Relaxed structures: In0.3125Ga0.6875As0.125Sb0.875/In0.125Al0.875Sb on GaSb(001)

Each layer is strained to the substrate's lattice, and an alloy is one quasirandom cell.

Bulk In0.3125Ga0.6875As0.125Sb0.875, strained in its (001) plane (2 As, 11 Ga, 5 In and 14 Sb atoms), relaxed in r2SCAN+rVV10:
32
Lattice="8.6394 0 0 0 8.6394 0 0 0 12.5192" pbc="T T T"
Ga 4.321 4.331 0.679
Ga 8.632 4.357 0.689
Ga 4.339 8.623 0.713
In 8.608 8.618 0.749
Sb 2.155 4.345 2.171
Sb 6.478 4.416 2.261
Sb 2.262 8.615 2.294
Sb 6.366 8.528 2.389
In 2.149 2.203 3.907
In 6.493 2.18 3.935
In 2.25 6.433 4.003
Ga 6.392 6.445 4.016
As 4.404 6.39 5.523
Sb 4.306 2.251 5.608
Sb 8.571 6.487 5.588
Sb 0.02 2.131 5.682
Ga 4.334 4.437 7.029
Ga 8.632 4.334 7.123
In 4.251 8.531 7.106
Ga 0.084 8.606 7.21
Sb 6.448 4.342 8.606
Sb 2.195 4.359 8.587
As 2.098 8.615 8.681
Sb 6.55 8.626 8.704
Ga 2.174 2.097 10.072
Ga 6.458 2.191 10.145
Ga 2.16 6.556 10.088
Ga 6.471 6.454 10.171
Sb 8.638 2.239 11.627
Sb 0.013 6.414 11.604
Sb 4.317 2.139 11.684
Sb 4.302 6.497 11.665

A superlattice of the two layers (20 Al, 3 As, 15 Ga, 13 In and 45 Sb atoms), relaxed in r2SCAN:
96
Lattice="8.6394 0 0 0 8.6394 0 0 0 37.6891" pbc="T T T"
Ga 8.61 4.397 0.72
Ga 4.326 8.586 0.734
Ga 4.341 4.353 0.787
In 8.618 8.563 0.764
Sb 2.135 4.382 2.207
Sb 6.495 4.427 2.331
Sb 2.26 8.58 2.323
Sb 6.365 8.507 2.396
In 2.136 2.201 3.894
In 6.497 2.158 3.947
In 2.246 6.433 4.063
Ga 6.393 6.454 4.061
Sb 4.295 2.253 5.6
As 4.405 6.394 5.56
Sb 8.564 6.493 5.622
Sb 0.023 2.125 5.686
Ga 4.331 4.429 7.043
Ga 8.627 4.328 7.126
In 4.248 8.547 7.117
Ga 0.082 8.612 7.219
Sb 6.449 4.338 8.61
Sb 2.185 4.354 8.589
As 2.088 8.619 8.678
Sb 6.553 8.631 8.705
Ga 2.16 2.092 10.064
Ga 6.464 2.19 10.141
Ga 2.143 6.56 10.076
Ga 6.472 6.458 10.167
Sb 4.309 2.129 11.646
Sb 8.635 2.243 11.633
Sb 0.01 6.414 11.612
Sb 4.289 6.514 11.63
Ga 4.304 4.331 13.114
Ga 8.638 4.356 13.221
Ga 4.331 8.63 13.208
In 8.598 8.623 13.271
Sb 2.198 4.336 14.667
Sb 6.419 4.418 14.71
Sb 2.265 8.634 14.795
Sb 6.344 8.538 14.893
In 2.215 2.209 16.43
In 6.425 2.214 16.409
In 2.298 6.44 16.473
Ga 6.333 6.422 16.471
Sb 8.554 6.385 17.922
Sb 8.635 2.254 18.073
As 4.403 6.45 18.074
Sb 4.328 2.179 18.216
Al 4.334 8.488 19.523
Al 0.005 4.373 19.623
Al 4.331 4.465 19.576
In 0.006 8.589 19.601
Sb 6.475 4.438 21.127
Sb 2.181 4.372 21.161
Sb 6.38 8.525 21.18
Sb 2.275 8.596 21.208
Al 2.2 2.173 22.692
In 6.45 2.175 22.735
Al 2.175 6.473 22.787
Al 6.474 6.468 22.804
Sb 0.098 2.159 24.322
Sb 0.009 6.484 24.326
Sb 4.32 6.47 24.35
Sb 4.228 2.165 24.388
Al 0.018 0.004 25.876
Al 0.019 4.318 25.872
Al 4.31 4.326 25.896
Al 4.309 8.63 25.899
Sb 6.491 0.006 27.427
Sb 2.166 4.324 27.435
Sb 6.481 4.313 27.414
Sb 2.156 8.636 27.448
Al 2.172 2.167 28.979
Al 6.473 2.166 28.981
Al 2.17 6.472 28.972
Al 6.473 6.472 28.974
Sb 4.319 2.147 30.546
Sb 0.006 2.235 30.498
Sb 0.015 6.4 30.483
Sb 4.307 6.49 30.535
Al 0.029 4.325 32.115
Al 4.3 4.322 32.068
In 0.033 8.631 32.137
Al 4.295 8.634 32.114
Sb 6.463 4.39 33.578
Sb 2.189 4.298 33.685
Sb 6.389 8.561 33.701
Sb 2.257 0.02 33.815
Al 6.435 6.435 35.244
Al 2.197 2.2 35.344
In 6.458 2.195 35.28
Al 2.203 6.438 35.265
Sb 8.627 6.4 36.713
Sb 0.06 2.24 36.906
Sb 4.329 6.443 36.86
Sb 4.277 2.174 36.994
